Relaxed structures: AlAs0.3125P0.5625Sb0.125/AlAs0.3125P0.6875 on AlAs0.3125P0.6875(001)

Each layer is strained to the substrate's lattice, and an alloy is one quasirandom cell.

Bulk AlAs0.3125P0.5625Sb0.125, strained in its (001) plane (16 Al, 5 As, 9 P and 2 Sb atoms), relaxed in r2SCAN+rVV10:
32
Lattice="7.8164 0 0 0 7.8164 0 0 0 11.3758" pbc="T T T"
Al 3.937 0.009 0.725
Al 3.957 3.901 0.669
Al 7.767 3.762 0.797
Al 7.798 0.129 0.854
P 1.99 0.029 2.136
P 5.831 0.028 2.138
As 1.987 3.88 2.135
P 5.826 3.878 2.138
Al 5.856 5.876 3.446
Al 5.804 1.937 3.509
Al 1.955 5.904 3.516
Al 2.016 1.913 3.579
P 3.945 1.925 4.934
As 7.784 1.929 4.937
As 3.939 5.887 4.941
As 7.779 5.891 4.936
Al 4.035 3.844 6.281
Al 7.669 3.91 6.346
Al 7.762 0.004 6.441
Al 3.96 0.063 6.376
P 5.831 0.031 7.818
As 1.982 0.052 7.812
Sb 1.972 3.881 7.819
P 5.822 3.87 7.816
Al 5.729 5.866 9.118
Al 5.85 1.94 9.255
Al 2.122 5.973 9.294
Al 1.951 1.868 9.431
P 3.947 1.932 10.705
P 7.767 1.922 10.707
P 3.975 5.887 10.712
Sb 7.784 5.876 10.694

A superlattice of the two layers (48 Al, 18 As, 28 P and 2 Sb atoms), relaxed in r2SCAN:
96
Lattice="7.8164 0 0 0 7.8164 0 0 0 33.6295" pbc="T T T"
Al 3.895 0.042 0.728
Al 3.953 3.867 0.725
Al 0.013 0.008 0.774
Al 7.769 3.9 0.772
P 1.966 0.013 2.139
P 5.849 0.012 2.075
As 1.966 3.897 2.15
P 5.847 3.897 2.142
Al 5.846 5.893 3.441
Al 5.838 1.923 3.47
Al 1.964 5.906 3.535
Al 1.983 1.912 3.565
P 3.951 1.92 4.883
As 7.778 1.925 4.945
As 3.945 5.891 4.95
As 7.772 5.896 4.932
Al 4.037 3.829 6.26
Al 7.665 3.913 6.342
Al 7.761 0 6.441
Al 3.961 0.077 6.361
P 5.827 0.034 7.808
As 1.986 0.055 7.803
Sb 1.975 3.879 7.809
P 5.817 3.867 7.806
Al 5.727 5.867 9.104
Al 5.85 1.938 9.244
Al 2.125 5.976 9.286
Al 1.952 1.865 9.426
P 3.952 1.926 10.695
P 7.763 1.914 10.697
P 3.98 5.892 10.702
Sb 7.782 5.882 10.685
Al 3.959 3.901 12.022
Al 3.952 0.009 12.102
Al 7.783 0.132 12.234
Al 7.766 3.757 12.153
P 1.993 0.033 13.488
As 1.991 3.876 13.477
P 5.825 3.874 13.491
P 5.828 0.032 13.556
Al 5.863 5.842 14.83
Al 1.954 5.903 14.849
Al 2.031 1.915 14.927
Al 5.788 1.973 14.91
P 3.917 1.961 16.344
As 7.811 1.963 16.281
As 3.916 5.852 16.286
As 7.809 5.853 16.296
Al 3.953 0.026 17.692
Al 7.771 0.012 17.721
Al 3.906 3.88 17.73
Al 0.004 3.895 17.76
As 1.966 0.011 19.101
P 5.85 0.012 19.098
P 1.967 3.893 19.11
P 5.851 3.895 19.101
Al 5.854 5.867 20.432
Al 5.822 1.949 20.478
Al 1.998 1.991 20.527
Al 1.962 5.821 20.481
As 7.802 1.949 21.902
P 3.926 1.95 21.907
As 3.924 5.865 21.907
As 7.8 5.866 21.894
Al 3.911 0.039 23.325
Al 3.956 3.867 23.296
Al 7.768 3.908 23.328
Al 7.815 0 23.357
P 1.962 0.006 24.701
P 5.855 0.005 24.701
As 1.962 3.903 24.701
P 5.854 3.902 24.705
Al 1.954 1.914 26.104
Al 5.862 1.956 26.06
Al 1.96 5.903 26.096
Al 5.856 5.859 26.052
P 3.923 1.954 27.43
P 7.801 1.954 27.429
P 3.923 5.862 27.428
P 7.801 5.862 27.429
Al 7.768 0.006 28.773
Al 3.913 3.909 28.788
Al 7.811 3.901 28.794
Al 3.955 7.815 28.767
P 1.959 3.9 30.145
As 1.958 0.007 30.159
P 5.856 0.007 30.164
P 5.857 3.901 30.157
Al 5.823 1.953 31.531
Al 1.952 5.814 31.533
Al 5.862 5.864 31.499
Al 1.996 2.001 31.565
P 3.918 1.959 32.951
As 7.808 1.958 32.95
As 3.916 5.859 32.955
As 7.806 5.858 32.965
